Relaxed structures: amorphous PYO4 on 4H-SiC

The learned potential PET-MAD made the insulator by melting and quenching. DFT then relaxed each cell, the stacks only partly.

A periodic stack with two interfaces, and hydrogen caps where the channel is cut (C120H24O76P16Si120Y16), relaxed in r2SCAN:
372
Lattice="9.2284 5.328 0 -9.2284 5.328 0 0 0 44.9365" pbc="T T T"
Si 1.588 2.667 0.014
Si -3.04 5.336 0.033
C -3.032 1.804 0.596
C 0.025 1.751 0.597
C -1.491 4.41 0.634
C 1.548 4.437 0.631
C 4.621 4.448 0.645
C -7.646 4.457 0.554
C -6.087 7.088 0.65
C -3.065 7.11 0.638
C -0.001 7.098 0.622
C 3.085 7.098 0.643
C -1.513 9.766 0.587
C -4.578 4.419 0.67
Si -3.067 1.791 2.486
Si 0 1.773 2.486
Si -4.61 4.44 2.521
Si -1.527 4.436 2.502
Si 4.613 4.445 2.504
Si 7.697 4.444 2.476
Si -7.684 4.451 2.469
Si 1.537 4.45 2.5
Si -6.139 7.107 2.511
Si -3.076 7.117 2.502
Si -0.001 7.107 2.492
Si 3.077 7.107 2.502
C -1.538 0.888 3.142
C 1.538 0.888 3.142
C -6.152 3.552 3.142
C -3.076 3.552 3.142
C 0 3.552 3.142
C 3.076 3.552 3.142
C 6.152 3.552 3.142
C -4.614 6.216 3.142
C -1.538 6.216 3.142
C 1.538 6.216 3.142
C 4.614 6.216 3.142
C 0 8.88 3.142
Si -1.538 0.888 5.036
Si 1.538 0.888 5.036
Si -6.152 3.552 5.036
Si -3.076 3.552 5.036
Si 0 3.552 5.036
Si 3.076 3.552 5.036
Si 6.152 3.552 5.036
Si -4.614 6.216 5.036
Si -1.538 6.216 5.036
Si 1.538 6.216 5.036
Si 4.614 6.216 5.036
Si 0 8.88 5.036
C -3.076 1.776 5.666
C 0 1.776 5.666
C 3.076 1.776 5.666
C -7.69 4.44 5.666
C -4.614 4.44 5.666
C -1.538 4.44 5.666
C 1.538 4.44 5.666
C 4.614 4.44 5.666
C 7.69 4.44 5.666
C -3.076 7.104 5.666
C 0 7.104 5.666
C 3.076 7.104 5.666
Si -3.076 1.776 7.554
Si 0 1.776 7.554
Si 3.076 1.776 7.554
Si -7.69 4.44 7.554
Si -4.614 4.44 7.554
Si -1.538 4.44 7.554
Si 1.538 4.44 7.554
Si 4.614 4.44 7.554
Si 7.69 4.44 7.554
Si -3.076 7.104 7.554
Si 0 7.104 7.554
Si 3.076 7.104 7.554
C 0 0 8.178
C -4.614 2.664 8.178
C -1.538 2.664 8.178
C 1.538 2.664 8.178
C 4.614 2.664 8.178
C -6.152 5.328 8.178
C -3.076 5.328 8.178
C 0 5.328 8.178
C 3.076 5.328 8.178
C 6.152 5.328 8.178
C -1.538 7.992 8.178
C 1.538 7.992 8.178
Si 0 0 10.071
Si -4.614 2.664 10.071
Si -1.538 2.664 10.071
Si 1.538 2.664 10.071
Si 4.614 2.664 10.071
Si -6.152 5.328 10.071
Si -3.076 5.328 10.071
Si 0 5.328 10.071
Si 3.076 5.328 10.071
Si 6.152 5.328 10.071
Si -1.538 7.992 10.071
Si 1.538 7.992 10.071
C -3.076 1.776 10.702
C 0 1.776 10.702
C 3.076 1.776 10.702
C -7.69 4.44 10.702
C -4.614 4.44 10.702
C -1.538 4.44 10.702
C 1.538 4.44 10.702
C 4.614 4.44 10.702
C 7.69 4.44 10.702
C -3.076 7.104 10.702
C 0 7.104 10.702
C 3.076 7.104 10.702
H -3.076 1.776 11.772
H 0 1.776 11.772
H 3.076 1.776 11.772
H -7.69 4.44 11.772
H -4.614 4.44 11.772
H -1.538 4.44 11.772
H 1.538 4.44 11.772
H 4.614 4.44 11.772
H 7.69 4.44 11.772
H -3.076 7.104 11.772
H 0 7.104 11.772
H 3.076 7.104 11.772
H -3.076 1.776 15.632
H 0 1.776 15.632
H 3.076 1.776 15.632
H -7.69 4.44 15.632
H -4.614 4.44 15.632
H -1.538 4.44 15.632
H 1.538 4.44 15.632
H 4.614 4.44 15.632
H 7.69 4.44 15.632
H -3.076 7.104 15.632
H 0 7.104 15.632
H 3.076 7.104 15.632
C -3.076 1.776 16.702
C 0 1.776 16.702
C 3.076 1.776 16.702
C -7.69 4.44 16.702
C -4.614 4.44 16.702
C -1.538 4.44 16.702
C 1.538 4.44 16.702
C 4.614 4.44 16.702
C 7.69 4.44 16.702
C -3.076 7.104 16.702
C 0 7.104 16.702
C 3.076 7.104 16.702
Si 0 0 17.333
Si -4.614 2.664 17.333
Si -1.538 2.664 17.333
Si 1.538 2.664 17.333
Si 4.614 2.664 17.333
Si -6.152 5.328 17.333
Si -3.076 5.328 17.333
Si 0 5.328 17.333
Si 3.076 5.328 17.333
Si 6.152 5.328 17.333
Si -1.538 7.992 17.333
Si 1.538 7.992 17.333
C 0 0 19.227
C -4.614 2.664 19.227
C -1.538 2.664 19.227
C 1.538 2.664 19.227
C 4.614 2.664 19.227
C -6.152 5.328 19.227
C -3.076 5.328 19.227
C 0 5.328 19.227
C 3.076 5.328 19.227
C 6.152 5.328 19.227
C -1.538 7.992 19.227
C 1.538 7.992 19.227
Si -3.076 1.776 19.85
Si 0 1.776 19.85
Si 3.076 1.776 19.85
Si -7.69 4.44 19.85
Si -4.614 4.44 19.85
Si -1.538 4.44 19.85
Si 1.538 4.44 19.85
Si 4.614 4.44 19.85
Si 7.69 4.44 19.85
Si -3.076 7.104 19.85
Si 0 7.104 19.85
Si 3.076 7.104 19.85
C -3.076 1.776 21.738
C 0 1.776 21.738
C 3.076 1.776 21.738
C -7.69 4.44 21.738
C -4.614 4.44 21.738
C -1.538 4.44 21.738
C 1.538 4.44 21.738
C 4.614 4.44 21.738
C 7.69 4.44 21.738
C -3.076 7.104 21.738
C 0 7.104 21.738
C 3.076 7.104 21.738
Si -1.538 0.888 22.369
Si 1.538 0.888 22.369
Si -6.152 3.552 22.369
Si -3.076 3.552 22.369
Si 0 3.552 22.369
Si 3.076 3.552 22.369
Si 6.152 3.552 22.369
Si -4.614 6.216 22.369
Si -1.538 6.216 22.369
Si 1.538 6.216 22.369
Si 4.614 6.216 22.369
Si 0 8.88 22.369
C -1.538 0.888 24.262
C 1.538 0.888 24.262
C -6.152 3.552 24.262
C -3.076 3.552 24.262
C 0 3.552 24.262
C 3.076 3.552 24.262
C 6.152 3.552 24.262
C -4.614 6.216 24.262
C -1.538 6.216 24.262
C 1.538 6.216 24.262
C 4.614 6.216 24.262
C 0 8.88 24.262
Si 7.688 4.445 24.847
Si -3.086 1.785 24.915
Si -0.001 1.784 24.922
Si 3.07 1.774 24.91
Si -7.694 4.445 24.898
Si -4.613 4.448 24.927
Si -1.541 4.439 24.913
Si 1.536 4.445 24.916
Si 4.604 4.443 24.9
Si -3.082 7.1 24.899
Si -0.004 7.104 24.886
Si 3.073 7.107 24.922
C 7.663 4.452 26.7
C -0.026 1.773 26.83
C -4.612 4.444 26.814
C -1.56 4.415 26.781
C 1.517 4.437 26.783
C 4.589 4.428 26.773
C -6.176 7.068 26.774
C -3.087 7.093 26.79
C -0.047 7.098 26.754
C 3.044 7.108 26.803
C 6.108 7.102 26.812
C 1.486 9.756 26.768
Si 6.112 5.325 27.328
Si -1.567 8.022 27.293
Si 9.195 5.328 27.369
Si 1.483 7.989 27.443
Si -1.574 2.678 27.523
Si 1.529 2.692 27.507
Si 4.571 2.662 27.462
Si -6.201 5.326 27.495
Si -3.075 5.345 27.512
Si -0.017 5.338 27.462
Si 3.052 5.353 27.509
Si 4.558 8.018 27.504
O 6.354 5.162 29.007
O 8.881 5.155 29.048
O -0.1 5.39 29.039
O -4.654 7.933 29.031
O 1.33 7.971 29.025
O -1.607 8.3 29.016
O -1.716 2.631 29.108
O 1.62 2.678 29.076
O -4.72 2.762 29.125
O -6.346 5.104 29.053
O -2.933 5.336 29.125
O 3.139 5.299 29.088
P 7.605 4.465 29.583
Y 3.138 3.527 30.433
Y 2.682 8.776 30.44
Y -3.093 3.512 30.505
Y -1.272 6.385 30.518
O 7.589 4.409 31.08
O 5.152 3.726 31.503
O -5.065 4.889 31.504
O 2.822 1.704 31.676
O -2.045 4.865 31.825
O 0.569 6.591 31.767
O 1.196 9.628 31.846
O 1.695 4.32 32.071
O 4.69 7.754 32.11
O -2.161 7.603 32.328
P -2.796 9.016 32.278
P -5.602 6 32.367
P 1.065 5.526 32.709
P -8.155 4.92 33.209
O 0.277 0.87 33.313
O -4.552 6.55 33.342
O -2.436 2.324 33.433
P -3.915 2.658 33.486
O 6.6 4.533 33.46
O -6.602 5.392 33.551
O 2.24 6.286 33.557
O -0.006 5.085 33.735
Y -2.408 5.659 33.794
P 3.667 5.57 33.9
Y -0.336 2.755 34.184
O -4.136 4.003 34.152
O 0.759 9.264 34.312
O 4.459 6.949 34.481
O 1.964 2.999 34.867
Y -5.584 6.583 35.397
O -3.391 7.167 35.396
O 3.277 5.168 35.495
O -1.754 4.19 35.552
P 2.458 3.865 36.055
O -1.879 9.197 36.11
O -0.898 2.029 36.215
O -1.166 6.874 36.329
P -2.401 7.821 36.37
Y 0.369 8.934 36.403
O -6.807 4.869 36.526
O 3.481 3.016 36.749
P -1.774 3.178 36.728
O 1.348 4.411 36.893
Y 3.778 7.217 36.864
O 1.637 7.274 36.975
O -3.219 2.746 37.145
O -5.06 6.046 37.679
O -3.186 7.886 37.742
Y 0.07 5.881 37.88
O -1.24 3.84 38.022
P -6.229 5.009 37.977
O 4.281 5.733 38.313
O -5.502 3.706 38.366
O -0.49 8.236 38.435
P -3.86 6.912 38.846
O -7.312 5.463 38.906
O -2.831 5.75 38.868
Y -3.284 3.631 39.394
P 4.454 5.711 39.835
P -0.564 7.989 39.928
O 0.144 6.625 40.155
O 4.81 7.165 40.286
O 5.452 4.692 40.359
O 3.082 5.401 40.519
O -1.986 7.817 40.51
O -0.021 9.196 40.688
O -1.727 3.752 41.015
O -1.345 1.217 41.092
O -4.15 5.041 41.139
Y -8.233 5.763 41.113
O 0.533 2.722 41.244
O -6.123 6.616 41.242
O -6.493 4.191 41.327
P -0.938 2.598 41.652
P -5.505 5.287 41.753
Y 7.155 4.431 41.87
Y 3.006 3.498 41.97
Y -1.672 5.973 41.957
Y 3.024 7.27 41.988
O -1.275 2.654 43.187
O 4.617 2.807 43.249
O -0.073 5.33 43.249
O -1.611 7.955 43.238
O -0.01 10.624 43.157
O 3.036 5.34 43.279
O -5.698 5.386 43.305
O 6.083 5.41 43.334
O 1.504 7.916 43.299
O 4.522 7.994 43.295
O 1.744 2.575 43.386
O -2.972 5.287 43.402
Si 4.647 2.713 44.85
Si -9.201 5.335 44.775
Si 0.019 5.35 44.844
Si -4.601 2.684 44.88
Si -1.47 2.679 44.852
Si -6.047 5.348 44.919
Si 3.085 5.353 44.899
Si 6.147 5.369 44.913
Si -1.532 8.004 44.856
Si 1.541 8.002 44.877

A periodic stack with two interfaces, and hydrogen caps where the channel is cut (C120H24O76P16Si120Y16), relaxed in r2SCAN:
372
Lattice="9.2284 5.328 0 -9.2284 5.328 0 0 0 46.0111" pbc="T T T"
Si -6.132 5.296 0.042
Si 0.009 5.29 0.05
Si 3.102 5.323 0.039
Si -3.078 5.288 0.118
Si -4.596 7.95 0.085
C 0.018 1.766 0.599
C 3.045 1.776 0.566
C -1.536 4.404 0.598
C 1.541 4.433 0.642
C 4.651 4.396 0.605
C 6.152 7.048 0.625
C -3.053 7.08 0.647
C 0.01 7.068 0.602
C -1.506 9.735 0.575
C 1.565 9.744 0.582
C -4.612 4.415 0.662
C 3.095 7.085 0.674
Si 0.003 1.773 2.493
Si 3.061 1.779 2.512
Si -7.683 4.435 2.496
Si -4.618 4.428 2.536
Si -1.539 4.431 2.518
Si 1.536 4.439 2.528
Si 4.629 4.435 2.508
Si -3.066 7.106 2.534
Si 0.002 7.097 2.505
Si 3.081 7.102 2.521
Si 6.152 7.086 2.497
Si -1.534 9.764 2.481
C -1.538 0.888 3.142
C 1.538 0.888 3.142
C -6.152 3.552 3.142
C -3.076 3.552 3.142
C 0 3.552 3.142
C 3.076 3.552 3.142
C 6.152 3.552 3.142
C -4.614 6.216 3.142
C -1.538 6.216 3.142
C 1.538 6.216 3.142
C 4.614 6.216 3.142
C 0 8.88 3.142
Si -1.538 0.888 5.036
Si 1.538 0.888 5.036
Si -6.152 3.552 5.036
Si -3.076 3.552 5.036
Si 0 3.552 5.036
Si 3.076 3.552 5.036
Si 6.152 3.552 5.036
Si -4.614 6.216 5.036
Si -1.538 6.216 5.036
Si 1.538 6.216 5.036
Si 4.614 6.216 5.036
Si 0 8.88 5.036
C -3.076 1.776 5.666
C 0 1.776 5.666
C 3.076 1.776 5.666
C -7.69 4.44 5.666
C -4.614 4.44 5.666
C -1.538 4.44 5.666
C 1.538 4.44 5.666
C 4.614 4.44 5.666
C 7.69 4.44 5.666
C -3.076 7.104 5.666
C 0 7.104 5.666
C 3.076 7.104 5.666
Si -3.076 1.776 7.554
Si 0 1.776 7.554
Si 3.076 1.776 7.554
Si -7.69 4.44 7.554
Si -4.614 4.44 7.554
Si -1.538 4.44 7.554
Si 1.538 4.44 7.554
Si 4.614 4.44 7.554
Si 7.69 4.44 7.554
Si -3.076 7.104 7.554
Si 0 7.104 7.554
Si 3.076 7.104 7.554
C 0 0 8.178
C -4.614 2.664 8.178
C -1.538 2.664 8.178
C 1.538 2.664 8.178
C 4.614 2.664 8.178
C -6.152 5.328 8.178
C -3.076 5.328 8.178
C 0 5.328 8.178
C 3.076 5.328 8.178
C 6.152 5.328 8.178
C -1.538 7.992 8.178
C 1.538 7.992 8.178
Si 0 0 10.071
Si -4.614 2.664 10.071
Si -1.538 2.664 10.071
Si 1.538 2.664 10.071
Si 4.614 2.664 10.071
Si -6.152 5.328 10.071
Si -3.076 5.328 10.071
Si 0 5.328 10.071
Si 3.076 5.328 10.071
Si 6.152 5.328 10.071
Si -1.538 7.992 10.071
Si 1.538 7.992 10.071
C -3.076 1.776 10.702
C 0 1.776 10.702
C 3.076 1.776 10.702
C -7.69 4.44 10.702
C -4.614 4.44 10.702
C -1.538 4.44 10.702
C 1.538 4.44 10.702
C 4.614 4.44 10.702
C 7.69 4.44 10.702
C -3.076 7.104 10.702
C 0 7.104 10.702
C 3.076 7.104 10.702
H -3.076 1.776 11.772
H 0 1.776 11.772
H 3.076 1.776 11.772
H -7.69 4.44 11.772
H -4.614 4.44 11.772
H -1.538 4.44 11.772
H 1.538 4.44 11.772
H 4.614 4.44 11.772
H 7.69 4.44 11.772
H -3.076 7.104 11.772
H 0 7.104 11.772
H 3.076 7.104 11.772
H -3.076 1.776 15.632
H 0 1.776 15.632
H 3.076 1.776 15.632
H -7.69 4.44 15.632
H -4.614 4.44 15.632
H -1.538 4.44 15.632
H 1.538 4.44 15.632
H 4.614 4.44 15.632
H 7.69 4.44 15.632
H -3.076 7.104 15.632
H 0 7.104 15.632
H 3.076 7.104 15.632
C -3.076 1.776 16.702
C 0 1.776 16.702
C 3.076 1.776 16.702
C -7.69 4.44 16.702
C -4.614 4.44 16.702
C -1.538 4.44 16.702
C 1.538 4.44 16.702
C 4.614 4.44 16.702
C 7.69 4.44 16.702
C -3.076 7.104 16.702
C 0 7.104 16.702
C 3.076 7.104 16.702
Si 0 0 17.333
Si -4.614 2.664 17.333
Si -1.538 2.664 17.333
Si 1.538 2.664 17.333
Si 4.614 2.664 17.333
Si -6.152 5.328 17.333
Si -3.076 5.328 17.333
Si 0 5.328 17.333
Si 3.076 5.328 17.333
Si 6.152 5.328 17.333
Si -1.538 7.992 17.333
Si 1.538 7.992 17.333
C 0 0 19.227
C -4.614 2.664 19.227
C -1.538 2.664 19.227
C 1.538 2.664 19.227
C 4.614 2.664 19.227
C -6.152 5.328 19.227
C -3.076 5.328 19.227
C 0 5.328 19.227
C 3.076 5.328 19.227
C 6.152 5.328 19.227
C -1.538 7.992 19.227
C 1.538 7.992 19.227
Si -3.076 1.776 19.85
Si 0 1.776 19.85
Si 3.076 1.776 19.85
Si -7.69 4.44 19.85
Si -4.614 4.44 19.85
Si -1.538 4.44 19.85
Si 1.538 4.44 19.85
Si 4.614 4.44 19.85
Si 7.69 4.44 19.85
Si -3.076 7.104 19.85
Si 0 7.104 19.85
Si 3.076 7.104 19.85
C -3.076 1.776 21.738
C 0 1.776 21.738
C 3.076 1.776 21.738
C -7.69 4.44 21.738
C -4.614 4.44 21.738
C -1.538 4.44 21.738
C 1.538 4.44 21.738
C 4.614 4.44 21.738
C 7.69 4.44 21.738
C -3.076 7.104 21.738
C 0 7.104 21.738
C 3.076 7.104 21.738
Si -1.538 0.888 22.369
Si 1.538 0.888 22.369
Si -6.152 3.552 22.369
Si -3.076 3.552 22.369
Si 0 3.552 22.369
Si 3.076 3.552 22.369
Si 6.152 3.552 22.369
Si -4.614 6.216 22.369
Si -1.538 6.216 22.369
Si 1.538 6.216 22.369
Si 4.614 6.216 22.369
Si 0 8.88 22.369
C -1.538 0.888 24.262
C 1.538 0.888 24.262
C -6.152 3.552 24.262
C -3.076 3.552 24.262
C 0 3.552 24.262
C 3.076 3.552 24.262
C 6.152 3.552 24.262
C -4.614 6.216 24.262
C -1.538 6.216 24.262
C 1.538 6.216 24.262
C 4.614 6.216 24.262
C 0 8.88 24.262
Si -0.005 7.104 24.84
Si -3.075 1.781 24.944
Si -0.017 1.783 24.873
Si -4.619 4.447 24.92
Si -1.546 4.441 24.907
Si 1.54 4.444 24.906
Si 4.614 4.449 24.915
Si 7.685 4.444 24.877
Si -6.144 7.104 24.882
Si -3.08 7.106 24.895
Si 3.082 7.111 24.918
Si 1.543 9.761 24.871
C -0.034 1.805 26.749
C -0.019 7.121 26.686
C 3.075 1.793 26.765
C -4.642 4.478 26.826
C -1.559 4.466 26.795
C 4.603 4.475 26.792
C 7.686 4.456 26.765
C -3.09 7.132 26.773
C 3.066 7.14 26.833
C 1.529 9.765 26.764
C -3.072 1.802 26.856
C 1.529 4.467 26.876
Si -0.018 0.018 27.281
Si 1.526 2.651 27.291
Si -0.052 5.384 27.346
Si -1.553 8.007 27.298
Si -6.184 5.356 27.38
Si 1.489 7.983 27.358
Si -4.605 2.708 27.525
Si -1.549 2.717 27.52
Si 4.615 2.705 27.462
Si 6.152 5.339 27.494
Si -3.098 5.376 27.474
Si 3.111 5.375 27.461
O 0.18 0.123 28.949
O 1.455 2.351 28.968
O 4.639 2.712 29.045
O -0.129 5.7 29.016
O -1.368 7.918 28.988
O 1.148 7.869 29.02
O -4.536 2.829 29.116
O 6.275 5.163 29.068
O -3.079 5.378 29.071
O -6.545 5.494 29.093
O 3.193 5.544 29.089
O -1.426 2.891 29.161
P 1.387 0.87 29.582
P -0.12 7.165 29.658
Y -3.215 3.827 30.493
Y 5.884 3.645 30.554
P 2.993 5.476 30.657
Y 0.171 3.352 30.778
O 1.63 4.844 30.827
O 1.085 1.123 31.006
O -0.247 7.211 31.106
O 4.08 4.625 31.262
O 2.99 6.878 31.256
O -1.432 4.184 31.896
O -3.875 7.123 31.859
O -4.971 4.879 32.19
O 6.7 5.11 32.191
O -3.582 2.14 32.301
P -4.793 6.327 32.717
O -6.288 7.017 32.652
Y 3.365 8.195 32.909
O 1.085 3.406 33.034
P 6.304 6.285 33.011
O -1.458 1.601 33.529
P 1.996 2.389 33.686
O 1.365 8.62 33.675
Y -0.812 4.691 33.872
O 0.981 1.215 34.143
O -4.457 6.361 34.195
O 5.516 5.963 34.283
O -0.008 6.621 34.521
P -0.476 1.519 34.746
P 1.098 7.635 34.814
O 2.78 2.868 34.866
O -4.859 3.284 34.894
O 2.46 6.815 34.878
O -2.587 4.478 35.132
O -0.452 2.877 35.412
O 8.441 5.71 35.657
P -3.839 3.955 35.818
Y 4.254 6.326 35.996
O 0.829 8.42 36.13
Y -4.906 7.152 36.171
O -3.433 2.726 36.739
O 4.952 3.98 36.663
O -4.455 5.046 36.689
O 2.466 1.708 37.404
Y -0.042 9.981 37.401
O 2.621 5.606 37.487
O 0.018 6.034 37.501
O 0.884 3.77 37.778
O 7.062 4.729 37.768
P 5.846 3.831 37.942
O -2.936 7.659 38.009
Y -1.648 2.996 38.077
P 1.25 5.358 38.068
O 0.185 1.542 38.343
P 1.504 2.371 38.361
O 5.003 4.174 39.157
O -3.05 1.865 39.309
Y -1.202 6.7 39.275
O -1.725 4.595 39.521
O -0.292 9.002 39.459
O 1.256 5.582 39.581
O 2.115 2.735 39.682
Y 3.254 4.56 40.432
P 5.412 7.517 40.584
O -4.136 3.673 40.723
O 4.145 6.664 40.806
P -0.009 9.579 40.901
O 0.353 0.386 40.973
O -1.584 6.64 41.499
O 0.999 8.603 41.499
Y -2.363 4.561 41.646
O -2.872 1.889 41.816
O -1.33 9.504 41.766
O 4.56 4.198 42.044
O -0.326 3.477 42.396
O 1.585 5.009 42.418
O -4.259 6.197 42.364
Y -3.001 8.418 42.643
Y -0.958 1.118 42.853
Y 0.245 7.216 42.954
Y 4.494 6.206 43.153
P 0.733 4.113 43.305
P -4.54 6.093 43.827
O 1.376 3.01 44.227
O 0.024 5.155 44.316
O 6.205 5.188 44.255
O -9.145 5.365 44.336
O -5.835 5.447 44.339
O -1.514 7.818 44.312
O -1.572 2.528 44.386
O -3.287 5.361 44.424
O -4.516 7.586 44.385
O 1.577 7.861 44.395
O 4.623 7.952 44.397
O 3.148 5.277 44.471
Si -9.195 5.31 45.936
Si 6.196 5.283 45.919
Si -1.563 2.593 45.973
Si 1.495 2.708 45.975
Si 1.586 7.943 45.989
Si 4.623 7.95 45.991
Si -1.507 7.958 45.955
